Relaxed point defects in OsSbP (P21/c)

Each is one defect in a periodic cell, named by the atoms that it adds and removes. Nearby atoms may have rearranged, and its site needn't be the most stable one. Unless it was free, the lattice is the bulk crystal's, which may come from another functional.

One interstitial P atom (Os24P25Sb24, charge -1), loosely relaxed in r2SCAN:
73
Lattice="-9.7044 0 5.3704 0.3539 6.3168 -10.7872 0.3539 -6.3168 -10.7872" pbc="T T T"
Os -3.461 -0.094 -17.472
Sb -0.963 -0.813 -17.117
P -0.879 2.223 -15.393
Sb -4.353 0.818 -15.242
Os -8.112 0.082 -14.795
Os -1.775 0.111 -14.793
Sb -2.666 -2.338 -14.443
P -5.994 -0.927 -14.31
P 0.346 -0.908 -14.321
P -8.966 0.916 -12.678
P -2.618 0.953 -12.658
Sb -5.871 2.408 -12.669
Sb 0.37 -3.937 -12.534
Os -6.847 -0.069 -12.214
Os -0.537 -0.071 -12.196
Os -3.493 -3.228 -12.079
Os -3.325 3.188 -11.931
Sb -4.337 -0.751 -11.783
P -7.676 -2.259 -11.626
P -1.35 -2.229 -11.587
P -1.086 3.906 -11.387
P -4.308 -4.055 -9.902
Sb -7.648 0.815 -9.894
P -4.286 2.283 -9.946
Sb -1.323 0.796 -9.821
Sb -1.278 -5.507 -9.729
Os -8.526 -3.097 -9.527
Os -2.19 -3.065 -9.49
Os -5.162 0.113 -9.509
Os -8.515 3.255 -9.523
Os -2.133 3.244 -9.398
Sb -6.02 -2.333 -9.093
P -3.028 -0.892 -8.98
Sb -5.987 3.973 -8.991
P -2.94 5.415 -8.818
P -6.039 0.9 -7.337
P -5.991 -5.41 -7.237
Sb -9.248 2.289 -7.2
Sb -3.001 -3.964 -7.146
Sb -3.017 2.314 -7.127
Os -3.984 -0.109 -7.006
Os -6.878 -3.257 -6.811
Os -0.493 -3.24 -6.708
Os -0.485 3.046 -6.683
Os -6.802 3.076 -6.699
P -4.742 -2.239 -6.365
Sb -7.717 -0.814 -6.435
Sb -1.509 -0.8 -6.274
Sb -7.645 5.514 -6.335
P -4.654 4.057 -6.181
P -7.718 -4.051 -4.625
Sb -4.561 0.746 -4.553
P -7.643 2.23 -4.618
P -1.277 2.237 -4.549
Os -5.658 -3.043 -4.337
Os -8.537 0.089 -4.16
Os -5.506 3.219 -4.099
Sb -3.14 -2.543 -3.802
Sb -9.389 -2.334 -3.698
P -6.379 -0.876 -3.688
Os -2.06 0.053 -3.742
Sb -9.287 3.95 -3.594
P 0.096 -0.877 -3.542
P -9.458 0.855 -1.909
P -2.856 1.19 -1.858
P -2.912 -0.977 -1.804
Sb -6.377 2.306 -1.808
Os -7.376 -0.117 -1.664
Os -0.841 -0.1 -1.263
P -8.074 -2.277 -0.952
Sb -5.165 -0.889 -0.697
Sb -7.861 0.774 0.819
Os -5.366 0.105 1.613

One interstitial P atom (Os24P25Sb24, charge -3), loosely relaxed in r2SCAN:
73
Lattice="-9.7044 0 5.3704 0.3539 6.3168 -10.7872 0.3539 -6.3168 -10.7872" pbc="T T T"
Os -3.451 -0.089 -17.469
Sb -0.962 -0.813 -17.116
P -0.938 2.225 -15.433
Sb -4.353 0.819 -15.239
Os -8.119 0.079 -14.791
Os -1.78 0.115 -14.792
Sb -2.641 -2.336 -14.422
P -5.98 -0.931 -14.288
P 0.352 -0.898 -14.328
P -8.979 0.918 -12.705
P -2.591 0.961 -12.651
Sb -5.871 2.412 -12.677
Sb 0.372 -3.953 -12.537
Os -6.838 -0.065 -12.219
Os -0.505 -0.057 -12.213
Os -3.491 -3.233 -12.062
Os -3.326 3.189 -11.929
Sb -4.331 -0.742 -11.766
P -7.669 -2.258 -11.62
P -1.338 -2.217 -11.594
P -1.043 3.858 -11.418
P -4.319 -4.064 -9.902
Sb -7.668 0.844 -9.921
P -4.322 2.318 -9.922
Sb -1.316 0.809 -9.844
Sb -1.281 -5.508 -9.748
Os -8.626 3.275 -9.738
Os -8.52 -3.095 -9.523
Os -2.196 -3.056 -9.511
Os -5.186 0.134 -9.502
Os -2.13 3.247 -9.405
Sb -6.024 -2.323 -9.088
P -3.031 -0.881 -8.993
Sb -6.136 3.929 -8.928
P -2.959 5.416 -8.827
P -6.019 0.926 -7.282
Sb -9.103 2.333 -7.292
P -5.999 -5.415 -7.224
Sb -3.024 -3.965 -7.165
Sb -3.006 2.319 -7.125
Os -3.973 -0.103 -7.015
Os -6.885 -3.253 -6.81
Os -0.548 -3.25 -6.793
Os -0.478 3.042 -6.67
Os -6.686 3.06 -6.499
P -4.74 -2.232 -6.369
Sb -7.707 -0.801 -6.421
Sb -1.524 -0.808 -6.285
Sb -7.625 5.479 -6.313
P -4.605 4.057 -6.147
P -7.726 -4.051 -4.635
P -7.64 2.237 -4.563
Sb -4.541 0.751 -4.545
P -1.274 2.231 -4.539
Os -5.662 -3.035 -4.343
Os -8.548 0.096 -4.148
Os -5.451 3.231 -4.015
Sb -3.156 -2.53 -3.803
Sb -9.395 -2.328 -3.716
P -6.374 -0.868 -3.689
Os -2.063 0.044 -3.734
P 0.076 -0.903 -3.618
Sb -9.291 3.951 -3.585
P -9.453 0.847 -1.901
P -2.89 1.162 -1.854
P -2.887 -0.994 -1.77
Sb -6.372 2.301 -1.791
Os -7.364 -0.12 -1.667
Os -0.817 -0.12 -1.265
P -8.09 -2.286 -1.002
Sb -5.198 -0.937 -0.648
Sb -7.866 0.765 0.813
Os -5.389 0.101 1.627

One interstitial P atom (Os24P25Sb24, charge +4, atomic moments summing to 0.9 μB), loosely relaxed in r2SCAN:
73
Lattice="-9.7044 0 5.3704 0.3539 6.3168 -10.7872 0.3539 -6.3168 -10.7872" pbc="T T T"
Os -3.5 -0.083 -17.499
Sb -0.972 -0.807 -17.155
P -0.807 2.136 -15.455
Sb -4.333 0.778 -15.21
Os -8.112 0.081 -14.823
Os -1.741 0.088 -14.816
Sb -2.67 -2.334 -14.468
P -6.016 -0.919 -14.291
P 0.348 -0.919 -14.291
P -8.973 0.896 -12.703
P -2.605 0.928 -12.71
Sb -6.006 2.352 -12.555
Sb 0.386 -3.919 -12.51
Os -6.87 -0.08 -12.178
Os -0.534 -0.077 -12.174
Os -3.385 3.205 -12.172
Os -3.47 -3.216 -12.102
Sb -4.333 -0.747 -11.768
P -7.695 -2.256 -11.609
P -1.348 -2.223 -11.569
P -1.164 3.908 -11.452
P -4.288 2.266 -9.959
P -4.299 -4.041 -9.923
Sb -1.294 -5.51 -9.77
Sb -7.642 0.781 -9.845
Sb -1.328 0.794 -9.823
Os -8.542 -3.103 -9.495
Os -2.196 -3.067 -9.472
Os -8.533 3.238 -9.505
Os -2.203 3.239 -9.465
Os -5.109 0.094 -9.433
Sb -6.012 -2.344 -9.07
Sb -6.002 3.966 -9.008
P -3.022 -0.903 -8.911
P -2.978 5.421 -8.851
P -5.986 0.911 -7.303
P -5.984 -5.407 -7.24
Sb -9.262 2.287 -7.188
Sb -2.992 -3.972 -7.143
Sb -3.003 2.358 -7.112
Os -3.891 -0.084 -6.777
Os -0.454 -3.256 -6.74
Os -6.806 -3.24 -6.727
Os -6.795 3.079 -6.714
Os -0.463 3.074 -6.722
Sb -7.687 -0.802 -6.394
Sb -1.354 -0.808 -6.39
Sb -7.655 5.515 -6.353
P -4.727 -2.24 -6.273
P -4.679 4.074 -6.182
P -7.666 -4.062 -4.603
P -7.659 2.25 -4.609
P -1.292 2.267 -4.603
Sb -4.714 0.802 -4.475
Os -5.566 -3.079 -4.083
Os -8.505 0.093 -4.101
Os -5.543 3.239 -4.075
Sb -3.014 -2.593 -3.964
Os -2.158 0.041 -3.949
Sb -9.363 -2.345 -3.709
P -6.398 -0.903 -3.57
Sb -9.312 3.964 -3.638
P 0.046 -0.909 -3.536
P -2.947 -0.956 -1.966
P -9.399 0.917 -1.946
P -2.834 1.223 -1.94
Sb -6.377 2.349 -1.765
Os -7.34 -0.086 -1.534
Os -0.897 -0.093 -1.365
P -8.084 -2.252 -0.88
Sb -5.105 -0.931 -0.735
Sb -7.961 0.796 0.897
Os -5.412 0.113 1.526

Os in place of one Sb atom (Os25P24Sb23, charge +1, atomic moments summing to 1.9 μB), loosely relaxed in r2SCAN:
72
Lattice="-9.7044 0 5.3704 0.3539 6.3168 -10.7872 0.3539 -6.3168 -10.7872" pbc="T T T"
Os -3.526 -0.078 -17.573
Sb -0.975 -0.782 -17.166
P -0.962 2.255 -15.4
Sb -4.321 0.795 -15.235
Os -8.122 0.074 -14.839
Os -1.769 0.083 -14.829
Sb -2.649 -2.356 -14.449
P -6.016 -0.908 -14.316
P 0.327 -0.907 -14.299
P -8.963 0.908 -12.742
P -2.631 0.907 -12.7
Sb 0.372 -3.973 -12.521
Sb -5.987 2.351 -12.547
Sb 0.36 2.354 -12.529
Os -6.873 -0.079 -12.187
Os -0.529 -0.091 -12.161
Os -3.439 -3.237 -12.106
Os -3.444 3.084 -12.136
Sb -4.327 -0.798 -11.764
P -7.687 -2.253 -11.619
P -1.3 -2.249 -11.554
P -1.342 4.066 -11.618
P -4.281 -4.057 -9.981
P -4.31 2.261 -10.005
Sb -7.677 0.793 -9.855
Sb -1.308 -5.515 -9.836
Sb -1.345 0.806 -9.84
Os -8.553 -3.082 -9.487
Os -8.585 3.224 -9.529
Os -2.197 3.246 -9.483
Os -2.107 -3.041 -9.44
Os -5.128 0.082 -9.427
Sb -6.003 -2.356 -9.072
Sb -6.02 3.965 -9.095
P -3.018 -0.885 -8.903
P -3.019 5.418 -8.913
P -5.986 -5.409 -7.302
P -5.978 0.912 -7.3
Sb -3.001 -3.954 -7.119
Sb -2.989 2.368 -7.139
Os -0.399 -3.176 -6.892
Os -3.875 -0.072 -6.786
Os -6.801 3.078 -6.753
Os -6.797 -3.232 -6.738
Os -0.44 3.092 -6.73
Sb -7.695 -0.802 -6.385
Sb -1.329 -0.777 -6.397
Sb -7.683 5.517 -6.39
P -4.702 -2.244 -6.215
P -4.696 4.064 -6.214
P -7.708 -3.991 -4.587
P -7.648 2.25 -4.627
P -1.307 2.26 -4.596
Sb -4.677 0.796 -4.45
Os -5.549 -3.081 -4.087
Os -5.553 3.231 -4.094
Os -8.557 -0.073 -4.004
Os -2.128 0.081 -4.037
Os -9.291 -2.44 -3.819
Sb -3.018 -2.351 -3.692
Sb -9.354 3.946 -3.704
P -6.374 -0.924 -3.509
P -0.028 -0.906 -3.528
P -9.338 0.909 -1.9
P -2.981 0.905 -1.902
Sb -6.335 2.354 -1.747
Os -7.232 -0.09 -1.399
Os -0.881 -0.08 -1.384
Sb -4.682 -0.796 -0.98
P -8.05 -2.25 -0.869
Sb -8.02 0.798 0.941
Os -5.474 0.083 1.357

Os in place of one Sb atom (Os25P24Sb23, charge +3), loosely relaxed in r2SCAN:
72
Lattice="-9.7044 0 5.3704 0.3539 6.3168 -10.7872 0.3539 -6.3168 -10.7872" pbc="T T T"
Os -3.536 -0.068 -17.565
Sb -0.973 -0.785 -17.164
P -0.928 2.259 -15.472
Sb -4.307 0.785 -15.217
Os -8.098 0.05 -14.825
Os -1.745 0.079 -14.817
Sb -2.653 -2.359 -14.467
P -6.004 -0.923 -14.296
P 0.328 -0.9 -14.295
P -8.972 0.91 -12.734
P -2.633 0.925 -12.707
Sb 0.365 -4.021 -12.543
Sb -5.997 2.349 -12.522
Sb 0.352 2.381 -12.538
Os -6.884 -0.092 -12.168
Os -3.401 -3.23 -12.086
Os -0.541 -0.069 -12.131
Os -3.441 3.09 -12.137
Sb -4.334 -0.786 -11.766
P -7.694 -2.252 -11.609
P -1.351 4.067 -11.609
P -1.374 -2.159 -11.536
P -4.31 2.27 -10.005
P -4.265 -4.042 -9.948
Sb -7.676 0.8 -9.851
Sb -1.29 -5.511 -9.816
Sb -1.36 0.828 -9.821
Os -8.561 -3.073 -9.459
Os -8.571 3.237 -9.523
Os -2.199 3.259 -9.477
Os -2.066 -3.012 -9.424
Os -5.123 0.081 -9.415
Sb -6.022 3.971 -9.088
Sb -6.018 -2.355 -9.03
P -3.021 -0.881 -8.873
P -3.024 5.427 -8.894
P -5.998 -5.412 -7.29
P -5.926 0.957 -7.323
Sb -3.004 -3.947 -7.141
Sb -2.989 2.373 -7.126
Os -0.413 -3.218 -6.873
Os -3.888 -0.069 -6.769
Os -6.798 3.068 -6.735
Os -0.439 3.084 -6.719
Os -6.891 -3.222 -6.631
Sb -1.327 -0.814 -6.409
Sb -7.676 -0.713 -6.42
Sb -7.694 5.501 -6.38
P -4.714 -2.244 -6.185
P -4.7 4.07 -6.202
P -7.646 2.231 -4.61
P -1.308 2.249 -4.605
P -7.65 -4.109 -4.526
Os -9.28 -2.417 -4.471
Sb -4.679 0.783 -4.432
Os -5.542 -3.093 -4.07
Os -5.551 3.22 -4.081
Os -8.564 -0.117 -4
Os -2.115 0.082 -4.039
Sb -2.998 -2.366 -3.702
Sb -9.353 3.924 -3.695
P -6.368 -0.943 -3.481
P -0.023 -0.904 -3.528
P -9.341 0.91 -1.9
P -2.994 0.885 -1.906
Sb -6.323 2.363 -1.724
Os -7.246 -0.095 -1.42
Os -0.893 -0.092 -1.375
Sb -4.687 -0.798 -0.967
P -8.068 -2.256 -0.881
Sb -8.021 0.801 0.94
Os -5.471 0.1 1.368

Os in place of one Sb atom (Os25P24Sb23, charge -1, atomic moments summing to 1.9 μB), loosely relaxed in r2SCAN:
72
Lattice="-9.7044 0 5.3704 0.3539 6.3168 -10.7872 0.3539 -6.3168 -10.7872" pbc="T T T"
Os -3.496 -0.07 -17.586
Sb -0.973 -0.789 -17.141
P -0.933 2.265 -15.363
Sb -4.309 0.814 -15.254
Os -8.161 0.113 -14.801
Os -1.775 0.086 -14.809
Sb -2.651 -2.347 -14.462
P -6.023 -0.889 -14.323
P 0.336 -0.904 -14.299
P -8.961 0.914 -12.666
P -2.624 0.903 -12.687
Sb 0.371 -3.963 -12.527
Sb -5.967 2.349 -12.538
Sb 0.37 2.348 -12.507
Os -3.469 -3.233 -12.168
Os -6.859 -0.081 -12.181
Os -0.515 -0.1 -12.175
Os -3.433 3.079 -12.119
Sb -4.335 -0.8 -11.769
P -7.688 -2.258 -11.623
P -1.301 -2.259 -11.605
P -1.33 4.063 -11.607
P -4.329 -4.05 -10.006
P -4.312 2.264 -9.993
Sb -1.336 -5.488 -9.855
Sb -7.666 0.8 -9.836
Sb -1.343 0.788 -9.845
Os -2.253 -3.043 -9.613
Os -8.549 -3.081 -9.498
Os -2.192 3.24 -9.475
Os -5.145 0.087 -9.425
Os -8.523 3.236 -9.444
Sb -6.017 -2.352 -9.069
Sb -6.002 3.974 -9.068
Os 0.297 -2.503 -9.026
P -3.04 -0.9 -8.949
P -3.014 5.421 -8.918
P -5.966 -5.397 -7.288
P -5.98 0.903 -7.276
Sb -2.881 -3.93 -7.202
Sb -2.982 2.353 -7.139
Os -3.855 -0.089 -6.8
Os -6.797 -3.225 -6.733
Os -6.793 3.089 -6.728
Os -0.447 3.083 -6.723
Os -0.346 -3.22 -6.63
Sb -1.32 -0.814 -6.356
Sb -7.681 5.536 -6.355
Sb -7.704 -0.818 -6.333
P -4.661 -2.29 -6.243
P -4.676 4.076 -6.217
P -7.657 2.275 -4.611
P -1.311 2.257 -4.588
P -7.762 -3.922 -4.542
Sb -4.685 0.79 -4.465
Os -5.54 -3.077 -4.079
Os -5.551 3.241 -4.106
Os -2.142 0.082 -4.017
Os -8.61 -0.128 -3.937
Sb -3.007 -2.36 -3.678
Sb -9.366 3.967 -3.686
P -6.389 -0.938 -3.502
P -0.018 -0.906 -3.498
P -9.34 0.886 -1.862
P -2.987 0.915 -1.912
Sb -6.346 2.349 -1.759
Os -7.21 -0.094 -1.384
Os -0.869 -0.078 -1.382
Sb -4.672 -0.794 -0.974
P -7.995 -2.256 -0.823
Sb -8.019 0.797 0.949
Os -5.483 0.087 1.359

Os in place of one Sb atom (Os25P24Sb23, charge -3), loosely relaxed in r2SCAN:
72
Lattice="-9.7044 0 5.3704 0.3539 6.3168 -10.7872 0.3539 -6.3168 -10.7872" pbc="T T T"
Os -3.508 -0.076 -17.602
Sb -0.978 -0.789 -17.169
P -0.946 2.263 -15.402
Sb -4.313 0.815 -15.268
Os -1.814 0.095 -14.891
Os -8.151 0.107 -14.797
Sb -2.666 -2.336 -14.458
P 0.332 -0.892 -14.358
P -6.02 -0.883 -14.329
P -8.973 0.933 -12.677
P -2.678 0.904 -12.717
Sb -5.975 2.357 -12.551
Sb 0.366 -3.946 -12.528
Sb 0.345 2.322 -12.548
Os -0.617 -0.098 -12.373
Os -3.489 -3.236 -12.153
Os -6.874 -0.077 -12.205
Os -3.45 3.077 -12.111
Sb -4.356 -0.798 -11.762
P -7.688 -2.257 -11.633
P -1.308 -2.226 -11.627
P -1.33 4.057 -11.621
P -4.314 -4.042 -9.988
P -4.296 2.255 -9.981
Sb -1.321 -5.479 -9.856
Sb -1.197 0.738 -9.908
Sb -7.661 0.8 -9.849
Os -2.227 -3.019 -9.618
Os -8.538 -3.069 -9.516
Os -8.518 3.236 -9.469
Os -2.161 3.223 -9.492
Os -5.14 0.087 -9.402
Sb -6.005 3.967 -9.056
Sb -6.023 -2.341 -9.039
P -3.011 -0.868 -8.971
P -2.999 5.406 -8.927
P -5.978 -5.392 -7.277
Sb -2.907 -3.924 -7.215
P -6.024 0.861 -7.238
Sb -2.977 2.344 -7.165
Os -3.856 -0.089 -6.814
Os -6.816 -3.224 -6.704
Os -0.367 -3.193 -6.655
Os -6.825 3.067 -6.717
Os -0.457 3.078 -6.716
Sb -7.693 5.527 -6.353
Sb -1.332 -0.804 -6.343
P -4.681 -2.276 -6.249
Sb -7.85 -0.814 -6.242
P -4.687 4.067 -6.232
P -7.654 2.263 -4.579
P -1.319 2.271 -4.577
P -7.746 -3.927 -4.541
Sb -4.667 0.804 -4.473
Os -5.505 -3.076 -4.08
Os -5.554 3.244 -4.119
Os -2.135 0.086 -3.991
Os -9.323 -2.496 -3.673
Sb -2.997 -2.361 -3.669
Os -8.524 -0.237 -3.704
Sb -9.359 3.96 -3.683
P -6.313 -0.94 -3.466
P -0.009 -0.904 -3.502
P -2.993 0.917 -1.897
P -9.335 0.884 -1.781
Sb -6.337 2.356 -1.755
Os -0.866 -0.073 -1.389
Os -7.17 -0.084 -1.319
Sb -4.66 -0.795 -0.953
P -8.002 -2.243 -0.816
Sb -8.006 0.808 0.976
Os -5.474 0.088 1.377

Os in place of one Sb atom (Os25P24Sb23, charge +2, atomic moments summing to 1 μB), loosely relaxed in r2SCAN:
72
Lattice="-9.7044 0 5.3704 0.3539 6.3168 -10.7872 0.3539 -6.3168 -10.7872" pbc="T T T"
Os -3.533 -0.072 -17.566
Sb -0.971 -0.782 -17.166
P -0.932 2.259 -15.469
Sb -4.311 0.79 -15.221
Os -8.103 0.05 -14.829
Os -1.75 0.079 -14.822
Sb -2.652 -2.357 -14.46
P -6.007 -0.92 -14.301
P 0.329 -0.904 -14.291
P -8.969 0.915 -12.741
P -2.63 0.916 -12.704
Sb 0.366 -4.004 -12.523
Sb -6.001 2.352 -12.53
Sb 0.351 2.372 -12.537
Os -6.883 -0.088 -12.171
Os -3.428 -3.231 -12.098
Os -0.535 -0.087 -12.13
Os -3.442 3.086 -12.135
Sb -4.334 -0.792 -11.765
P -7.694 -2.251 -11.608
P -1.342 -2.22 -11.558
P -1.352 4.065 -11.61
P -4.272 -4.046 -9.962
P -4.312 2.266 -10.005
Sb -1.293 -5.514 -9.817
Sb -7.674 0.798 -9.85
Sb -1.355 0.817 -9.821
Os -8.554 -3.074 -9.462
Os -8.572 3.234 -9.521
Os -2.199 3.252 -9.477
Os -2.084 -3.023 -9.422
Os -5.121 0.082 -9.417
Sb -6.023 3.968 -9.093
Sb -6.008 -2.356 -9.038
P -3.022 -0.883 -8.875
P -3.021 5.424 -8.898
P -5.991 -5.408 -7.292
P -5.937 0.946 -7.315
Sb -3.005 -3.948 -7.142
Sb -2.989 2.371 -7.126
Os -0.415 -3.216 -6.872
Os -3.882 -0.068 -6.769
Os -6.851 -3.225 -6.664
Os -6.799 3.072 -6.74
Os -0.442 3.086 -6.714
Sb -1.328 -0.814 -6.407
Sb -7.675 -0.734 -6.404
Sb -7.692 5.505 -6.383
P -4.708 -2.244 -6.188
P -4.7 4.068 -6.205
P -7.649 2.235 -4.614
P -1.304 2.252 -4.594
P -7.681 -4.075 -4.538
Os -9.305 -2.381 -4.412
Sb -4.676 0.784 -4.429
Os -5.547 -3.089 -4.07
Os -5.55 3.222 -4.083
Os -8.54 -0.07 -3.987
Os -2.115 0.08 -4.04
Sb -3.001 -2.365 -3.701
Sb -9.355 3.93 -3.692
P -6.373 -0.937 -3.484
P -0.022 -0.906 -3.525
P -9.343 0.913 -1.888
P -2.99 0.893 -1.905
Sb -6.329 2.361 -1.729
Os -7.242 -0.088 -1.409
Os -0.89 -0.092 -1.373
Sb -4.686 -0.796 -0.972
P -8.072 -2.255 -0.889
Sb -8.019 0.801 0.946
Os -5.472 0.091 1.367

Os in place of one Sb atom (Os25P24Sb23, charge -2, atomic moments summing to 1 μB), loosely relaxed in r2SCAN:
72
Lattice="-9.7044 0 5.3704 0.3539 6.3168 -10.7872 0.3539 -6.3168 -10.7872" pbc="T T T"
Os -3.503 -0.076 -17.599
Sb -0.973 -0.791 -17.164
P -0.947 2.261 -15.392
Sb -4.314 0.814 -15.266
Os -1.81 0.095 -14.886
Os -8.164 0.117 -14.808
Sb -2.663 -2.337 -14.473
P 0.334 -0.896 -14.353
P -6.026 -0.881 -14.329
P -8.969 0.923 -12.679
P -2.67 0.908 -12.72
Sb 0.362 -3.951 -12.537
Sb 0.348 2.324 -12.542
Sb -5.97 2.357 -12.536
Os -0.609 -0.098 -12.365
Os -3.479 -3.232 -12.166
Os -6.868 -0.074 -12.192
Os -3.441 3.079 -12.115
Sb -4.348 -0.796 -11.774
P -1.317 -2.225 -11.653
P -7.683 -2.258 -11.627
P -1.326 4.057 -11.618
P -4.308 -4.041 -9.994
P -4.292 2.257 -9.984
Sb -1.333 -5.482 -9.856
Sb -1.206 0.747 -9.913
Sb -7.666 0.803 -9.843
Os -2.217 -3.011 -9.612
Os -8.538 -3.074 -9.511
Os -8.522 3.239 -9.464
Os -2.158 3.223 -9.49
Os -5.143 0.086 -9.423
Sb -6 3.967 -9.058
Sb -6.017 -2.343 -9.045
P -3.016 -0.866 -8.968
P -2.998 5.404 -8.921
P -5.973 -5.389 -7.281
Sb -2.907 -3.924 -7.209
P -6.018 0.867 -7.246
Sb -2.974 2.342 -7.162
Os -3.856 -0.089 -6.805
Os -6.822 -3.219 -6.71
Os -6.819 3.073 -6.717
Os -0.45 3.077 -6.719
Os -0.366 -3.202 -6.645
Sb -7.688 5.53 -6.36
Sb -1.332 -0.809 -6.344
P -4.684 -2.277 -6.244
Sb -7.839 -0.808 -6.248
P -4.686 4.066 -6.231
P -7.651 2.267 -4.586
P -1.313 2.27 -4.582
P -7.743 -3.923 -4.543
Sb -4.678 0.802 -4.472
Os -5.52 -3.079 -4.076
Os -5.553 3.244 -4.108
Os -2.144 0.088 -4.007
Sb -3 -2.358 -3.672
Os -8.553 -0.256 -3.706
Sb -9.356 3.961 -3.682
Os -9.366 -2.5 -3.645
P -6.321 -0.937 -3.463
P -0.015 -0.9 -3.5
P -2.99 0.918 -1.903
P -9.332 0.884 -1.783
Sb -6.338 2.351 -1.75
Os -0.869 -0.073 -1.383
Os -7.172 -0.091 -1.322
Sb -4.656 -0.796 -0.954
P -7.997 -2.249 -0.806
Sb -8.005 0.805 0.977
Os -5.468 0.088 1.375

Os in place of one P atom (Os25P23Sb24, charge +1), loosely relaxed in r2SCAN:
72
Lattice="-9.7044 0 5.3704 0.3539 6.3168 -10.7872 0.3539 -6.3168 -10.7872" pbc="T T T"
Os -3.532 -0.097 -17.573
Sb -0.997 -0.818 -17.147
P -0.958 2.253 -15.369
Sb -4.306 0.798 -15.244
Os -1.763 0.079 -14.81
Os -8.065 0.161 -14.849
Sb -2.652 -2.359 -14.457
P -5.994 -0.929 -14.285
P 0.333 -0.919 -14.278
P -9.006 0.898 -12.657
P -2.635 0.902 -12.695
Sb -6.059 2.353 -12.587
Sb 0.349 2.344 -12.526
Sb 0.357 -3.949 -12.385
Os -6.912 -0.092 -12.187
Os -0.532 -0.093 -12.16
Os -3.483 -3.233 -12.133
Os -3.474 3.071 -12.132
Sb -4.343 -0.788 -11.782
P -7.714 -2.267 -11.604
P -1.39 -2.247 -11.595
P -1.36 4.049 -11.606
P -4.331 -4.07 -10.016
P -4.308 2.257 -10.012
Sb -1.353 -5.514 -9.832
Sb -7.67 0.794 -9.831
Sb -1.322 0.799 -9.833
Os -8.548 -3.093 -9.452
Os -2.259 -3.077 -9.5
Os -5.125 0.091 -9.453
Os -8.546 3.236 -9.482
Os -2.203 3.231 -9.475
Sb -5.997 -2.332 -9.115
Sb -6.008 3.947 -9.091
Sb 0.272 -2.337 -9.037
P -3.033 -0.901 -8.921
P -3.027 5.391 -8.903
P -5.944 -5.42 -7.337
P -5.978 0.904 -7.311
Sb -2.987 -3.97 -7.144
Sb -2.997 2.356 -7.136
Os -6.717 -3.251 -6.798
Os -3.876 -0.073 -6.794
Os -0.475 -3.238 -6.67
Os -6.81 3.074 -6.74
Os -0.453 3.076 -6.715
Sb -7.671 -0.801 -6.393
Sb -1.343 -0.791 -6.351
Sb -7.694 5.496 -6.42
P -4.649 -2.263 -6.243
P -4.698 4.049 -6.219
Os -7.778 -3.991 -4.653
P -7.66 2.255 -4.621
P -1.293 2.257 -4.573
Sb -4.654 0.807 -4.453
Os -5.505 -3.056 -4.094
Os -8.474 0.094 -4.054
Os -5.557 3.235 -4.096
Os -2.107 0.096 -4.013
Sb -2.996 -2.343 -3.676
Sb -9.379 3.943 -3.687
P -6.352 -0.879 -3.523
P -0.009 -0.905 -3.499
P -9.343 0.904 -1.918
P -2.998 0.907 -1.909
Sb -6.363 2.352 -1.758
Os -7.249 -0.087 -1.402
Os -0.896 -0.094 -1.362
Sb -4.696 -0.807 -0.996
P -8.078 -2.251 -0.835
Sb -8.02 0.797 0.946
Os -5.471 0.068 1.342

Os in place of one P atom (Os25P23Sb24, charge +3), loosely relaxed in r2SCAN:
72
Lattice="-9.7044 0 5.3704 0.3539 6.3168 -10.7872 0.3539 -6.3168 -10.7872" pbc="T T T"
Os -3.519 -0.1 -17.577
Sb -0.987 -0.814 -17.148
P -0.951 2.252 -15.374
Sb -4.304 0.774 -15.244
Os -8.073 0.13 -14.85
Os -1.77 0.084 -14.809
Sb -2.648 -2.358 -14.461
P -6.007 -0.938 -14.276
P 0.326 -0.924 -14.28
P -9.002 0.899 -12.667
P -2.628 0.905 -12.696
Sb -6.033 2.351 -12.548
Sb 0.358 2.352 -12.524
Sb 0.357 -3.958 -12.443
Os -6.908 -0.095 -12.186
Os -0.515 -0.1 -12.16
Os -3.445 -3.235 -12.129
Os -3.47 3.074 -12.142
Sb -4.338 -0.791 -11.774
P -7.716 -2.262 -11.61
P -1.392 -2.229 -11.587
P -1.362 4.052 -11.61
P -4.319 -4.067 -10.012
P -4.31 2.255 -10.011
Sb -1.344 -5.517 -9.835
Sb -7.673 0.79 -9.834
Sb -1.331 0.81 -9.836
Os -8.551 -3.086 -9.453
Os -2.246 -3.074 -9.478
Os -8.549 3.234 -9.489
Os -2.209 3.238 -9.49
Os -5.127 0.082 -9.44
Sb -6.002 -2.346 -9.099
Sb -6.006 3.952 -9.089
Sb 0.239 -2.27 -9.023
P -3.028 -0.901 -8.914
P -3.024 5.392 -8.908
P -5.921 -5.42 -7.342
P -5.965 0.903 -7.317
Sb -2.976 -3.987 -7.139
Sb -2.99 2.347 -7.149
Os -3.87 -0.088 -6.793
Os -6.73 -3.274 -6.721
Os -0.468 -3.237 -6.695
Os -6.792 3.072 -6.736
Os -0.454 3.079 -6.711
Sb -7.672 -0.773 -6.389
Sb -1.335 -0.789 -6.351
Sb -7.686 5.495 -6.413
P -4.629 -2.265 -6.255
P -4.679 4.038 -6.226
Os -7.833 -3.982 -4.627
P -7.658 2.275 -4.615
P -1.299 2.253 -4.588
Sb -4.658 0.798 -4.453
Os -5.613 -3.092 -4.14
Os -8.486 0.125 -4.052
Os -5.552 3.233 -4.093
Os -2.117 0.097 -4.018
Sb -3.013 -2.353 -3.689
Sb -9.385 3.943 -3.685
P -6.369 -0.868 -3.513
P -0.013 -0.909 -3.506
P -9.344 0.915 -1.915
P -2.996 0.899 -1.911
Sb -6.352 2.355 -1.75
Os -7.248 -0.088 -1.409
Os -0.887 -0.101 -1.376
Sb -4.694 -0.804 -0.991
P -8.073 -2.248 -0.827
Sb -8.024 0.797 0.938
Os -5.474 0.076 1.348
